Relaxed crystal structures

N2S3O5 (P21/c), relaxed in r2SCAN+rVV10:
{"group": "P2_1/c", "cell": {"a": 8.118, "b": 9.803, "c": 7.575, "beta": 112.65}, "sites": [["N", "4e", 0.214, 0.0897, 0.4055], ["N", "4e", 0.2764, 0.1191, 0.0896], ["S", "4e", 0.2113, 0.5768, 0.8975], ["S", "4e", 0.2475, 0.1851, 0.261], ["S", "4e", 0.293, 0.5453, 0.5619], ["O", "4e", 0.0571, 0.626, 0.9206], ["O", "4e", 0.1692, 0.6075, 0.6706], ["O", "4e", 0.1956, 0.5797, 0.3677], ["O", "4e", 0.384, 0.627, 1.0105], ["O", "4e", 0.4733, 0.5856, 0.662]]}

(NO2)2(S3O10) (Cc), relaxed in r2SCAN+rVV10:
{"group": "Cc", "cell": {"a": 19.249, "b": 7.055, "c": 7.485, "beta": 101.62}, "sites": [["N", "4a", 0, 0.154, 0], ["N", "4a", 0.1941, 0.3461, 0.3443], ["S", "4a", 0.1999, 0.1791, 0.842], ["S", "4a", 0.3471, 0.2225, 0.9896], ["S", "4a", 0.4944, 0.1792, 0.9963], ["O", "4a", 0.0325, 0.4969, 0.5145], ["O", "4a", 0.0582, 0.1258, 0.0244], ["O", "4a", 0.1358, 0.374, 0.3104], ["O", "4a", 0.1617, 0.0029, 0.8211], ["O", "4a", 0.1952, 0.2912, 0.0009], ["O", "4a", 0.1964, 0.2911, 0.6794], ["O", "4a", 0.2526, 0.3238, 0.3775], ["O", "4a", 0.2852, 0.0903, 0.8876], ["O", "4a", 0.347, 0.2243, 0.1794], ["O", "4a", 0.3471, 0.397, 0.8928], ["O", "4a", 0.4091, 0.0904, 0.9522], ["O", "4a", 0.4415, 0.3235, 0.4751], ["O", "4a", 0.4982, 0.2909, 0.837], ["O", "4a", 0.4987, 0.2916, 0.1595]]}

(N3S4)(NO3) (P21/c), relaxed in r2SCAN+rVV10:
{"group": "P2_1/c", "cell": {"a": 5.722, "b": 10.322, "c": 12.1, "beta": 106.8}, "sites": [["N", "4e", 0.0289, 0.1732, 0.0619], ["N", "4e", 0.1872, 0.5952, 0.9442], ["N", "4e", 0.3454, 0.2053, 0.8534], ["N", "4e", 0.3792, 0.7473, 0.8139], ["S", "4e", 0.0018, 0.6856, 0.9818], ["S", "4e", 0.0464, 0.5551, 0.3748], ["S", "4e", 0.3138, 0.6056, 0.2962], ["S", "4e", 0.3666, 0.613, 0.8679], ["O", "4e", 0.1858, 0.1379, 0.7798], ["O", "4e", 0.3294, 0.1749, 0.3485], ["O", "4e", 0.4888, 0.6493, 0.5728]]}

S8O (Pca21), relaxed in r2SCAN+rVV10:
{"group": "Pca2_1", "cell": {"a": 13.177, "b": 8.01, "c": 7.91}, "sites": [["S", "4a", 0.0214, 0.0275, 0], ["S", "4a", 0.0311, 0.5342, 0.4914], ["S", "4a", 0.0915, 0.1406, 0.5696], ["S", "4a", 0.093, 0.3235, 0.3882], ["S", "4a", 0.121, 0.4524, 0.9201], ["S", "4a", 0.1457, 0.986, 0.1382], ["S", "4a", 0.2043, 0.5668, 0.0969], ["S", "4a", 0.2353, 0.8135, 0.9755], ["O", "4a", 0.1809, 0.8092, 0.8117]]}

N6SO2 (C2/c), relaxed in r2SCAN+rVV10:
{"group": "C2/c", "cell": {"a": 23.798, "b": 5.358, "c": 17.135, "beta": 111.73}, "sites": [["N", "8f", 0.0005, 0.0436, 0.1608], ["N", "8f", 0.0321, 0.1093, 0.1301], ["N", "8f", 0.0639, 0.4794, 0.8196], ["N", "8f", 0.0673, 0.1544, 0.0932], ["N", "8f", 0.1113, 0.406, 0.8487], ["N", "8f", 0.1328, 0.4733, 0.6852], ["N", "8f", 0.1436, 0.0757, 0.4451], ["N", "8f", 0.1658, 0.3507, 0.8827], ["N", "8f", 0.1716, 0.0533, 0.5219], ["N", "8f", 0.1831, 0.4259, 0.2026], ["N", "8f", 0.1924, 0.0477, 0.5922], ["N", "8f", 0.23, 0.3471, 0.2253], ["S", "8f", 0.0825, 0.4588, 0.0884], ["S", "8f", 0.1794, 0.0423, 0.8851], ["O", "8f", 0.0318, 0.3907, 0.5827], ["O", "8f", 0.111, 0.467, 0.0286], ["O", "8f", 0.1475, 0.0664, 0.3048], ["O", "8f", 0.2433, 0.0244, 0.9267]]}

N2S3O (Cc), relaxed in r2SCAN+rVV10:
{"group": "Cc", "cell": {"a": 7.597, "b": 9.022, "c": 7.106, "beta": 116.94}, "sites": [["N", "4a", 0, 0.1117, 0], ["N", "4a", 0.2435, 0.2828, 0.951], ["S", "4a", 0.1346, 0.4166, 0.014], ["S", "4a", 0.1475, 0.1223, 0.9026], ["S", "4a", 0.4761, 0.2468, 0.6272], ["O", "4a", 0.4749, 0.0199, 0.3193]]}
